Relaxed structures from a DFT study of interstitial H in amorphous In-Ga-Zn oxide (In:Ga:Zn = 1:2:1)

They can include metastable forms and reference structures, such as a clean host or a free molecule. Learned potentials proposed many of the starting structures, and made any amorphous part.

A periodic cell (Ga36HIn18O99Zn18, charge +1), relaxed in r2SCAN:
172
Lattice="12.9293 0 0 0 12.9293 0 0 0 12.9293" pbc="T T T"
O 11.408 6.032 0.037
O 6.119 11.201 0.027
O 7.348 6.516 0.228
In 9.25 2.296 0.422
Zn 12.592 7.542 0.448
Ga 4.754 12.461 0.397
In 5.699 5.324 0.47
In 9.35 6.029 0.566
Ga 2.439 10.854 0.59
Ga 7.777 11.886 0.617
O 4.472 7.377 0.684
In 5.218 9.353 0.742
O 0.944 3.941 0.756
H 10.355 12.807 0.945
O 0.657 0.662 1.031
O 11.544 9.128 1.018
O 3.708 4.678 1.103
Ga 12.042 1.592 1.322
O 9.304 8.002 1.402
O 5.154 0.971 1.476
O 1.158 7.852 1.535
O 10.396 0.636 1.553
In 2.734 6.621 1.578
O 4.033 11.035 1.604
O 1.187 10.864 1.907
O 8.158 2.342 2.26
O 6.167 4.66 2.421
O 9.285 5.016 2.419
O 7.49 12.33 2.43
Ga 0.806 12.551 2.546
Ga 0.905 3.625 2.643
Zn 7.837 8.213 2.621
Ga 10.574 8.874 2.622
O 6.124 8.982 2.552
Zn 0.618 9.195 2.777
O 12.348 2.517 2.868
Ga 7.81 4.016 2.96
Ga 6.103 0.811 3.063
Zn 9.197 0.965 3.225
In 4.214 4.218 3.206
O 2.482 2.858 3.264
O 9.053 9.733 3.276
O 11.129 7.254 3.506
Zn 3.6 11.44 3.468
O 12.232 12.857 3.513
O 0.495 5.121 3.578
O 3.385 6.15 3.57
O 4.964 2.367 3.82
O 11.867 9.678 3.823
Ga 8.166 11.192 3.814
O 2.142 12.807 3.799
Ga 9.8 6.035 3.866
O 4.711 12.869 4.129
Ga 3.304 1.396 4.162
O 8.333 7.081 4.151
Ga 5.603 9.357 4.278
O 3.818 9.782 4.389
O 1.023 8.18 4.476
O 9.472 12.295 4.479
Ga 11.898 1.626 4.571
O 7.095 1.034 4.687
O 10.09 1.935 4.709
O 7.748 4.036 4.802
O 6.643 10.787 4.762
In 11.453 11.438 4.841
In 1.698 6.1 5.004
Ga 12.096 7.965 4.955
Zn 12.098 4.7 5.072
Zn 4.685 6.584 5.145
O 10.236 5.021 5.309
O 6.014 7.895 5.308
In 6.106 2.937 5.497
O 12.761 2.973 5.5
O 4.87 4.662 5.472
In 2.361 9.226 5.738
Ga 7.779 7.504 5.812
Zn 1.28 12.639 5.781
O 0.843 10.732 5.942
In 5.941 12.449 5.894
O 12.364 0.418 6.03
O 2.519 1.407 5.977
O 12.713 6.378 5.969
In 8.802 0.967 6.06
O 3.103 7.223 6.235
O 2.126 4.41 6.254
Ga 8.785 4.406 6.338
O 11.028 8.302 6.438
Ga 1.306 2.835 6.532
O 10.922 11.343 6.815
O 5.085 1.563 6.918
O 8.139 8.952 6.904
O 7.747 12.335 6.934
O 8.046 6.065 6.975
O 4.301 11.866 7.003
O 7.561 2.705 7.08
Zn 3.752 4.833 7.068
Ga 3.524 0.551 7.468
Ga 11.358 0.048 7.565
In 10.056 9.678 7.678
O 9.959 1.217 7.817
O 1.785 12.527 7.847
In 12.212 7.185 7.865
O 2.536 9.404 7.86
O 4.995 8.461 8.046
O 9.548 4.292 8.084
In 0.796 10.644 8.106
Ga 3.272 7.554 8.218
Ga 6.788 8.76 8.212
Zn 4.415 10.358 8.2
Ga 6.262 2.105 8.32
O 0.926 2.49 8.3
O 1.231 6.894 8.548
O 4.002 5.839 8.595
Ga 8.815 6.086 8.721
O 12.106 9.314 8.668
Ga 7.708 11.852 8.72
O 6.466 10.472 8.832
Ga 9.762 2.691 8.968
O 6.555 0.486 9.098
Ga 1.171 0.832 9.112
O 9.422 11.079 9.074
O 12.366 12.782 9.078
O 10.584 6.688 9.178
O 3.181 1.122 9.305
O 5.257 3.274 9.336
O 7.866 7.757 9.311
Zn 5.483 5.188 9.611
Zn 0.146 3.48 9.837
O 11.319 2.517 9.921
O 7.585 5.341 10.029
Zn 3.481 2.934 10.133
O 4.077 10.897 10.139
O 8.285 2.472 10.171
O 3.082 7.958 10.258
O 1.055 10.396 10.307
In 1.36 6.246 10.475
Ga 12.397 9.433 10.512
Ga 11.739 0.865 10.64
O 1.995 4.129 10.619
Zn 3.896 12.756 10.56
O 12.419 5.106 10.743
Ga 2.737 9.744 10.688
Zn 6.096 10.514 10.836
O 7.734 11.747 10.757
O 0.658 1.226 10.905
In 7.191 0.824 11.031
Ga 11.158 6.576 11.012
Ga 9.613 11.353 10.998
Ga 7.752 3.936 11.196
In 7.285 7.287 11.245
O 12.683 7.753 11.243
O 5.283 6.04 11.334
O 10.861 9.967 11.298
O 10.432 0.003 11.473
O 5.769 8.761 11.65
O 5.223 0.574 11.734
Ga 4.043 7.334 11.745
O 9.579 7.489 11.719
O 3.235 2.522 12.226
O 6.341 3.526 12.323
O 2.436 6.176 12.286
O 9.094 4.166 12.424
Zn 1.84 1.134 12.47
O 3.007 9.47 12.502
O 2.947 12.392 12.547
Ga 2.448 4.212 12.579
Zn 12.191 4.285 12.632
Ga 10.025 9.085 12.811
O 7.998 0.696 12.9
Zn 5.055 2.245 12.893
O 11.332 2.583 12.917
O 9.03 10.71 12.891

A periodic cell (Ga36HIn18O99Zn18, charge +1), relaxed in HSE06:
172
Lattice="12.9293 0 0 0 12.9293 0 0 0 12.9293" pbc="T T T"
O 11.327 2.606 0.039
O 11.396 6.044 0.04
O 6.125 11.207 0.023
O 7.35 6.499 0.218
In 9.259 2.306 0.427
Zn 12.592 7.556 0.443
Ga 4.763 12.462 0.392
In 5.705 5.317 0.465
In 9.348 6.04 0.567
Ga 2.454 10.857 0.591
Ga 7.783 11.901 0.598
O 4.465 7.388 0.68
In 5.231 9.353 0.736
O 0.953 3.962 0.776
H 10.36 12.811 0.945
O 0.646 0.655 1.038
O 11.538 9.133 1.021
O 3.715 4.69 1.094
Ga 12.036 1.584 1.345
O 9.303 8.009 1.401
O 5.157 0.967 1.47
O 1.157 7.823 1.55
O 10.395 0.632 1.556
In 2.745 6.622 1.574
O 4.047 11.031 1.598
O 1.211 10.862 1.914
O 8.196 2.376 2.252
O 6.158 4.65 2.414
O 9.264 5.059 2.427
O 7.465 12.332 2.409
O 6.128 8.989 2.544
Ga 0.8 12.542 2.547
Zn 7.848 8.226 2.635
Ga 10.575 8.878 2.623
Ga 0.904 3.631 2.658
Zn 0.623 9.186 2.778
O 12.368 2.501 2.888
Ga 7.809 4.033 2.96
Ga 6.07 0.793 3.068
Zn 9.181 0.987 3.229
In 4.212 4.21 3.196
O 2.482 2.865 3.268
O 9.062 9.758 3.264
O 11.126 7.272 3.522
Zn 3.589 11.436 3.461
O 12.224 12.849 3.506
O 0.484 5.109 3.608
O 3.368 6.13 3.56
O 4.947 2.361 3.822
O 11.865 9.688 3.83
Ga 8.14 11.2 3.783
O 2.133 12.808 3.797
Ga 9.799 6.055 3.874
O 4.694 12.867 4.136
Ga 3.286 1.398 4.171
O 8.347 7.11 4.173
Ga 5.599 9.356 4.268
O 3.819 9.782 4.392
O 1.022 8.178 4.487
O 9.433 12.305 4.456
Ga 11.895 1.627 4.584
O 7.081 1.034 4.674
O 10.087 1.914 4.729
O 6.632 10.791 4.747
O 7.739 4.033 4.801
In 11.379 11.452 4.79
In 1.688 6.097 5.008
Ga 12.1 7.975 4.967
Zn 12.092 4.703 5.108
Zn 4.681 6.575 5.127
O 10.223 5.021 5.301
O 6.012 7.89 5.286
In 6.098 2.933 5.485
O 12.739 2.969 5.535
O 4.869 4.653 5.463
In 2.377 9.204 5.739
Ga 7.767 7.51 5.825
Zn 1.269 12.609 5.784
In 5.936 12.446 5.885
O 12.368 0.406 6.014
O 2.508 1.403 5.98
O 12.713 6.39 5.985
O 0.888 10.699 5.976
In 8.779 0.977 6.065
O 3.103 7.21 6.23
O 2.115 4.409 6.254
Ga 8.775 4.418 6.332
Ga 1.301 2.834 6.536
O 11.042 8.309 6.455
O 10.884 11.36 6.764
O 5.074 1.561 6.907
O 8.149 8.946 6.92
O 7.73 12.348 6.929
O 8.046 6.07 6.98
O 4.321 11.871 7.014
O 7.539 2.696 7.067
Zn 3.744 4.836 7.055
Ga 11.354 0.044 7.536
Ga 3.521 0.544 7.462
In 10.069 9.699 7.657
O 9.957 1.215 7.803
In 12.207 7.192 7.877
O 2.57 9.38 7.858
O 1.789 12.514 7.851
O 5.026 8.463 8.033
O 9.526 4.279 8.077
In 0.843 10.613 8.11
Ga 3.312 7.559 8.222
Ga 6.811 8.765 8.233
Zn 4.437 10.357 8.209
Ga 6.241 2.101 8.306
O 0.94 2.491 8.305
O 4.017 5.845 8.579
O 1.206 6.899 8.576
Ga 8.812 6.078 8.728
O 12.116 9.333 8.662
Ga 7.711 11.857 8.715
O 6.481 10.472 8.847
Ga 9.759 2.684 8.962
O 12.361 12.793 9.044
O 6.577 0.5 9.098
Ga 1.171 0.826 9.098
O 9.418 11.069 9.061
O 10.587 6.664 9.184
O 3.182 1.108 9.298
O 5.242 3.271 9.321
O 7.859 7.737 9.326
Zn 5.481 5.181 9.616
Zn 0.138 3.48 9.837
O 11.316 2.508 9.912
O 7.589 5.333 10.037
Zn 3.468 2.919 10.134
O 4.083 10.893 10.144
O 8.304 2.473 10.191
O 3.106 7.96 10.26
O 1.068 10.376 10.296
In 1.349 6.235 10.48
Ga 12.398 9.433 10.503
Ga 11.745 0.849 10.604
O 1.992 4.131 10.63
Zn 3.907 12.754 10.559
Ga 2.751 9.738 10.692
O 7.754 11.763 10.75
O 12.421 5.106 10.763
Zn 6.116 10.517 10.847
O 0.659 1.195 10.89
In 7.204 0.828 11.025
Ga 11.158 6.579 11.02
Ga 9.625 11.353 10.988
Ga 7.758 3.936 11.207
O 12.676 7.758 11.242
O 5.288 6.048 11.337
In 7.282 7.279 11.252
O 10.866 9.966 11.295
O 10.462 12.916 11.456
O 5.24 0.574 11.729
Ga 4.034 7.318 11.75
O 9.58 7.496 11.724
O 5.804 8.768 11.669
O 3.223 2.52 12.231
O 6.326 3.536 12.309
O 2.436 6.176 12.277
O 9.081 4.169 12.445
Zn 1.827 1.119 12.469
O 3.003 9.475 12.503
Ga 2.445 4.211 12.583
O 2.959 12.393 12.553
Zn 12.192 4.3 12.661
Ga 10.024 9.092 12.81
O 8.019 0.709 12.885
Zn 5.05 2.241 12.883
O 9.034 10.718 12.882

A periodic cell (Ga36HIn18O99Zn18, charge +1), relaxed in r2SCAN:
172
Lattice="12.9293 0 0 0 12.9293 0 0 0 12.9293" pbc="T T T"
O 6.139 11.186 0.024
O 7.415 6.403 0.129
Zn 12.548 7.531 0.439
Ga 4.78 12.466 0.405
In 9.105 2.197 0.547
In 5.692 5.33 0.457
In 9.358 5.91 0.597
Ga 2.457 10.854 0.587
Ga 7.82 11.862 0.608
O 4.487 7.366 0.68
In 5.216 9.356 0.742
O 0.953 4.032 0.751
O 0.616 0.649 1.017
O 11.447 9.114 0.968
O 3.712 4.683 1.086
Ga 11.95 1.521 1.37
O 9.264 7.881 1.436
O 5.139 0.985 1.475
O 1.115 7.84 1.52
O 10.261 0.9 1.625
In 2.718 6.626 1.552
O 4.044 11.035 1.603
O 1.164 10.849 1.867
O 7.813 2.258 2.382
O 6.146 4.801 2.443
O 9.262 4.904 2.447
O 7.525 12.315 2.401
Ga 0.822 12.55 2.526
Ga 0.918 3.629 2.624
Ga 10.561 8.848 2.636
O 6.098 8.942 2.554
Zn 7.803 8.174 2.663
O 12.358 2.548 2.839
Zn 0.644 9.198 2.786
Ga 6.253 0.988 2.99
Ga 7.708 4.018 3.001
O 2.511 2.869 3.227
In 4.208 4.256 3.206
O 9.022 9.735 3.16
Zn 9.264 0.977 3.26
O 11.117 7.219 3.491
Zn 3.674 11.484 3.47
O 12.22 12.868 3.456
O 0.507 5.119 3.58
O 3.365 6.183 3.553
O 5.024 2.431 3.79
O 11.852 9.661 3.802
Ga 8.188 11.201 3.781
O 2.164 12.809 3.768
Ga 9.797 5.976 3.87
O 4.76 0.007 4.086
Ga 3.363 1.406 4.11
O 8.358 7.057 4.162
Ga 5.602 9.355 4.283
O 3.827 9.819 4.409
Ga 11.899 1.631 4.546
O 1.018 8.191 4.472
O 9.492 12.279 4.482
O 6.67 10.772 4.736
O 7.11 1.033 4.752
O 10.092 1.957 4.756
O 7.716 4.073 4.829
In 11.503 11.448 4.843
Ga 12.091 7.948 4.937
In 1.699 6.109 5
Zn 12.114 4.681 5.072
Zn 4.667 6.6 5.141
O 10.247 4.987 5.319
O 6.024 7.88 5.293
In 6.097 2.945 5.525
O 12.787 2.956 5.476
O 4.846 4.681 5.466
In 2.339 9.268 5.737
Ga 7.774 7.458 5.82
In 5.976 12.449 5.837
Zn 1.313 12.68 5.755
O 2.565 1.448 5.916
O 0.801 10.766 5.906
O 12.352 0.389 5.987
O 12.711 6.376 5.958
In 8.833 0.915 6.081
O 3.088 7.255 6.224
O 2.095 4.441 6.292
Ga 8.793 4.361 6.351
O 11.03 8.292 6.421
Ga 1.337 2.822 6.501
O 10.843 11.344 6.786
O 8.132 8.927 6.885
O 7.771 12.281 6.94
O 5.061 1.668 6.954
O 8.049 6.027 6.98
O 4.381 11.919 7.005
O 7.59 2.715 7.094
Zn 3.743 4.845 7.065
Ga 3.552 0.592 7.465
Ga 11.392 0.007 7.577
In 10.041 9.661 7.641
O 9.991 1.172 7.842
In 12.217 7.188 7.849
O 2.514 9.461 7.848
O 1.887 12.584 7.757
O 4.977 8.492 7.999
O 9.575 4.273 8.086
In 0.765 10.757 8.089
Ga 3.272 7.585 8.192
Ga 6.776 8.75 8.189
Zn 4.42 10.396 8.174
Ga 6.28 2.134 8.33
O 0.909 2.449 8.259
O 1.239 6.929 8.543
O 4.016 5.863 8.581
Ga 8.824 6.044 8.716
O 12.1 9.294 8.67
Ga 7.696 11.83 8.719
O 6.473 10.443 8.845
O 12.534 12.496 8.911
Ga 9.774 2.661 8.96
O 6.545 0.491 9.059
Ga 1.102 0.779 9.092
O 9.401 10.946 9.133
O 10.587 6.68 9.17
O 3.152 1.125 9.328
O 7.835 7.708 9.269
O 5.294 3.264 9.411
Zn 5.464 5.172 9.62
Zn 0.187 3.525 9.728
O 11.354 2.591 9.875
Zn 3.483 2.897 10.146
O 7.657 5.319 10.083
O 4.124 10.911 10.137
O 8.292 2.467 10.165
O 3.114 7.963 10.241
O 1.14 10.4 10.305
In 1.408 6.243 10.448
Ga 12.542 9.398 10.448
O 2.019 4.138 10.595
Zn 3.86 12.761 10.566
O 12.46 5.127 10.706
Ga 2.806 9.748 10.679
O 7.716 11.793 10.721
Zn 6.101 10.519 10.844
O 0.627 1.202 10.89
In 7.142 0.85 10.997
Ga 11.173 6.583 10.982
Ga 9.587 11.447 10.955
Ga 11.681 1.293 11.138
Ga 7.786 3.905 11.238
In 7.286 7.273 11.205
O 5.293 6.039 11.324
O 12.682 7.76 11.258
O 10.377 0.098 11.354
O 11.182 10.261 11.411
O 5.199 0.574 11.728
Ga 4.064 7.344 11.738
O 9.611 7.604 11.651
O 5.788 8.746 11.652
O 3.211 2.518 12.232
H 11.567 10.717 12.177
O 2.455 6.192 12.266
O 6.369 3.505 12.364
Zn 1.813 1.118 12.464
O 9.14 4.012 12.505
O 3.05 9.466 12.503
Ga 2.458 4.22 12.568
Zn 12.244 4.25 12.56
O 2.95 12.39 12.551
O 11.549 2.419 12.705
O 9.007 10.637 12.742
O 7.893 0.659 12.879
Zn 5.032 2.243 12.895
O 11.368 5.988 12.907
Ga 9.861 8.983 12.897

A periodic cell (Ga36HIn18O99Zn18, charge +1), relaxed in HSE06:
172
Lattice="12.9293 0 0 0 12.9293 0 0 0 12.9293" pbc="T T T"
O 6.146 11.187 0.026
O 7.426 6.378 0.121
Zn 12.549 7.537 0.433
Ga 4.792 12.466 0.404
In 5.7 5.327 0.454
In 9.038 2.216 0.594
In 9.362 5.912 0.608
Ga 2.471 10.86 0.59
Ga 7.828 11.864 0.594
O 4.482 7.376 0.673
In 5.222 9.357 0.737
O 0.965 4.064 0.77
O 0.602 0.634 1.014
O 11.443 9.107 0.981
O 3.722 4.696 1.076
Ga 11.952 1.537 1.356
O 9.261 7.881 1.432
O 5.153 0.981 1.47
In 2.729 6.627 1.541
O 1.115 7.812 1.53
O 10.253 0.963 1.626
O 4.057 11.032 1.599
O 1.184 10.847 1.874
O 7.788 2.274 2.401
O 6.13 4.805 2.441
O 7.539 12.322 2.386
O 9.236 4.924 2.46
O 6.096 8.942 2.546
Ga 0.808 12.544 2.522
Ga 0.917 3.639 2.636
Ga 10.556 8.843 2.641
Zn 7.806 8.174 2.672
O 12.381 2.53 2.842
Zn 0.639 9.187 2.781
Ga 6.235 1.001 2.999
Ga 7.689 4.036 3.017
O 2.514 2.881 3.228
In 4.202 4.258 3.201
O 9.022 9.737 3.151
Zn 9.256 0.964 3.262
O 12.204 12.855 3.446
O 3.342 6.171 3.541
O 11.104 7.226 3.511
Zn 3.665 11.49 3.463
O 0.49 5.108 3.609
O 5.013 2.436 3.794
O 11.843 9.663 3.81
Ga 8.177 11.198 3.76
O 2.153 12.816 3.757
Ga 9.789 5.982 3.884
O 4.748 0.016 4.087
Ga 3.348 1.411 4.112
O 8.359 7.068 4.18
Ga 5.594 9.353 4.272
O 3.827 9.83 4.421
Ga 11.892 1.626 4.542
O 1.01 8.192 4.483
O 9.471 12.27 4.475
O 6.662 10.771 4.714
O 7.093 1.031 4.756
O 10.086 1.931 4.76
O 7.695 4.074 4.84
In 11.467 11.453 4.819
Ga 12.088 7.952 4.949
In 1.683 6.112 4.999
Zn 12.105 4.679 5.109
Zn 4.655 6.6 5.126
O 10.229 4.974 5.317
O 6.02 7.877 5.273
In 6.079 2.947 5.527
O 12.766 2.943 5.494
O 4.837 4.68 5.457
In 2.342 9.257 5.736
Ga 7.76 7.461 5.831
In 5.978 12.436 5.818
Zn 1.308 12.666 5.755
O 2.555 1.449 5.91
O 0.827 10.749 5.927
O 12.348 0.372 5.965
O 12.706 6.384 5.975
In 8.815 0.922 6.084
O 3.08 7.249 6.218
O 2.075 4.443 6.285
Ga 8.776 4.368 6.358
O 11.04 8.298 6.439
Ga 1.33 2.82 6.495
O 10.827 11.346 6.758
O 8.137 8.918 6.901
O 7.756 12.294 6.935
O 5.034 1.708 6.964
Zn 3.723 4.855 7.05
O 8.049 6.032 6.989
O 4.412 11.941 7.018
O 7.571 2.714 7.09
Ga 3.554 0.599 7.46
In 10.048 9.673 7.628
Ga 11.391 12.928 7.553
O 9.995 1.17 7.827
O 2.532 9.452 7.84
O 1.902 12.582 7.751
In 12.219 7.198 7.861
O 4.995 8.5 7.983
O 9.556 4.261 8.088
In 0.788 10.749 8.087
Ga 3.297 7.595 8.191
Ga 6.788 8.753 8.206
Zn 4.43 10.402 8.176
Ga 6.263 2.14 8.328
O 0.922 2.446 8.256
O 4.027 5.873 8.563
O 1.226 6.935 8.566
Ga 8.825 6.039 8.726
O 12.11 9.301 8.667
Ga 7.694 11.834 8.712
O 6.483 10.443 8.856
O 12.548 12.485 8.868
Ga 9.776 2.652 8.957
O 6.569 0.508 9.057
Ga 1.103 0.773 9.076
O 9.394 10.941 9.119
O 10.592 6.664 9.172
O 3.157 1.115 9.325
O 7.819 7.69 9.283
O 5.296 3.264 9.427
Zn 5.455 5.171 9.626
Zn 0.184 3.522 9.723
O 11.357 2.576 9.863
O 7.679 5.315 10.103
O 4.13 10.907 10.141
O 8.317 2.464 10.191
Zn 3.476 2.882 10.152
O 3.138 7.968 10.242
O 1.149 10.384 10.292
In 1.405 6.232 10.45
Ga 12.547 9.397 10.441
O 2.019 4.138 10.603
Zn 3.873 12.759 10.567
O 12.465 5.132 10.709
Ga 2.815 9.745 10.681
O 7.731 11.805 10.712
Zn 6.114 10.515 10.85
O 0.634 1.177 10.871
Ga 9.595 11.443 10.94
In 7.153 0.851 10.991
Ga 11.175 6.587 10.985
Ga 11.692 1.294 11.138
In 7.294 7.266 11.216
Ga 7.802 3.904 11.252
O 5.303 6.043 11.329
O 12.679 7.763 11.256
O 10.441 0.052 11.351
O 11.185 10.246 11.408
O 5.216 0.574 11.726
Ga 4.066 7.335 11.738
O 9.616 7.611 11.653
O 5.818 8.746 11.67
H 11.566 10.75 12.14
O 3.203 2.519 12.24
O 2.463 6.193 12.252
O 6.379 3.505 12.374
Zn 1.802 1.104 12.46
O 9.136 4.001 12.54
O 3.049 9.476 12.502
Ga 2.459 4.221 12.572
Zn 12.256 4.262 12.566
O 2.964 12.393 12.559
O 11.604 2.422 12.687
O 9.01 10.636 12.73
O 7.916 0.655 12.861
Zn 5.03 2.24 12.887
O 11.356 5.99 12.902
Ga 9.868 8.987 12.897

A periodic cell (Ga36HIn18O99Zn18, charge +1), relaxed in r2SCAN:
172
Lattice="12.9293 0 0 0 12.9293 0 0 0 12.9293" pbc="T T T"
O 7.842 0.812 0.008
O 11.403 5.968 0.014
O 6.118 11.153 0.087
O 7.384 6.449 0.195
Ga 4.774 12.461 0.409
In 5.688 5.327 0.475
Zn 12.598 7.48 0.457
Ga 7.785 11.953 0.514
In 9.108 2.317 0.584
In 9.362 5.988 0.581
O 9.276 10.764 0.583
Ga 2.436 10.862 0.57
O 0.98 3.997 0.733
O 4.471 7.358 0.68
In 5.183 9.338 0.774
H 10.046 11.289 0.851
O 0.63 0.663 1.001
O 11.549 9.074 1.032
O 3.708 4.676 1.095
Ga 11.952 1.517 1.338
O 5.13 1.008 1.437
O 9.274 7.986 1.398
O 10.251 0.892 1.54
O 1.151 7.829 1.535
In 2.728 6.601 1.568
O 4.012 11.031 1.603
O 1.161 10.86 1.866
O 7.825 2.312 2.384
O 9.245 4.936 2.426
O 7.495 12.369 2.371
O 6.127 4.817 2.471
Ga 0.808 12.555 2.511
Ga 0.913 3.63 2.609
O 6.085 8.898 2.565
Ga 10.535 8.851 2.642
Zn 7.816 8.178 2.661
O 12.339 2.561 2.803
Zn 0.61 9.195 2.757
Ga 6.253 1.014 2.945
Ga 7.698 4.061 3.026
Zn 9.255 0.961 3.187
O 2.489 2.863 3.234
In 4.196 4.246 3.215
O 9.026 9.66 3.387
O 12.175 12.878 3.389
O 11.104 7.223 3.495
Zn 3.613 11.466 3.463
O 0.513 5.122 3.567
O 3.375 6.176 3.577
Ga 8.147 11.201 3.723
O 5.001 2.432 3.804
O 11.851 9.668 3.798
O 2.113 12.807 3.792
Ga 9.79 5.985 3.867
O 4.704 0.01 4.031
Ga 3.336 1.403 4.104
O 8.315 7.019 4.167
Ga 5.575 9.346 4.277
O 3.8 9.815 4.416
O 9.461 12.297 4.402
Ga 11.895 1.639 4.504
O 1.012 8.188 4.469
O 7.066 1.075 4.712
O 10.09 1.969 4.676
O 6.612 10.794 4.665
In 11.441 11.463 4.776
O 7.702 4.076 4.855
Ga 12.089 7.949 4.934
In 1.696 6.118 5
Zn 12.121 4.684 5.066
Zn 4.684 6.59 5.155
O 10.25 4.983 5.303
O 6.01 7.905 5.331
O 12.793 2.948 5.451
O 4.841 4.673 5.499
In 6.076 2.939 5.552
In 5.902 12.472 5.743
Ga 7.774 7.509 5.822
In 2.322 9.258 5.755
Zn 1.3 12.65 5.766
O 12.345 0.38 5.931
O 2.583 1.438 5.932
O 0.796 10.741 5.948
In 8.809 0.974 5.997
O 12.708 6.375 5.961
O 3.098 7.254 6.246
O 2.083 4.44 6.287
Ga 8.791 4.41 6.345
O 11.016 8.274 6.416
Ga 1.34 2.811 6.484
O 10.821 11.353 6.725
O 7.737 12.279 6.734
O 8.113 8.972 6.924
O 5.11 1.601 7.007
O 8.065 6.079 6.987
O 4.401 11.903 7.031
O 7.598 2.685 7.096
Zn 3.714 4.866 7.08
Ga 11.376 0.013 7.517
Ga 3.55 0.572 7.483
In 10.051 9.677 7.605
O 9.979 1.189 7.768
O 1.876 12.564 7.77
In 12.206 7.196 7.858
O 2.505 9.447 7.879
O 9.559 4.29 8.071
O 4.994 8.529 8.059
In 0.732 10.731 8.121
O 0.919 2.439 8.245
Ga 3.28 7.592 8.213
Zn 4.383 10.399 8.213
Ga 6.785 8.77 8.259
Ga 6.35 2.084 8.372
O 1.223 6.918 8.541
Ga 7.683 11.819 8.456
O 4.04 5.872 8.591
Ga 8.826 6.063 8.73
O 12.017 9.323 8.69
Ga 9.775 2.665 8.912
O 12.49 12.505 8.881
O 6.543 10.48 8.969
O 9.342 11.145 8.974
O 6.745 0.402 9.074
Ga 1.085 0.769 9.081
O 10.588 6.67 9.181
O 3.163 1.101 9.337
O 7.862 7.737 9.322
O 5.332 3.216 9.424
Zn 5.472 5.14 9.63
Zn 0.211 3.546 9.701
O 11.361 2.624 9.82
O 8.279 2.458 10.112
Zn 3.494 2.881 10.129
O 7.639 5.319 10.068
O 4.08 10.881 10.149
O 3.09 7.957 10.248
O 1.034 10.374 10.325
In 1.4 6.265 10.459
Ga 12.361 9.453 10.522
O 2.037 4.136 10.576
Zn 3.878 12.74 10.583
O 12.475 5.127 10.711
Ga 2.725 9.742 10.679
Ga 9.758 11.476 10.751
O 0.623 1.2 10.876
Zn 6.157 10.512 10.924
In 7.358 0.698 10.991
Ga 11.18 6.561 10.995
Ga 11.682 1.347 11.103
O 10.32 0.191 11.217
Ga 7.784 3.888 11.207
In 7.271 7.251 11.24
O 5.289 6.035 11.326
O 12.643 7.784 11.266
O 10.821 10.075 11.35
O 7.952 11.57 11.283
O 5.318 0.488 11.675
Ga 4.062 7.347 11.738
O 9.612 7.51 11.717
O 5.775 8.736 11.675
O 3.258 2.504 12.2
O 2.454 6.179 12.266
Zn 1.825 1.135 12.448
O 6.385 3.547 12.365
O 9.15 4.077 12.457
O 3.005 9.465 12.496
O 2.965 12.405 12.54
Ga 2.487 4.207 12.551
Zn 12.27 4.255 12.567
O 11.551 2.434 12.68
Zn 5.121 2.192 12.785
Ga 10.074 9.023 12.814
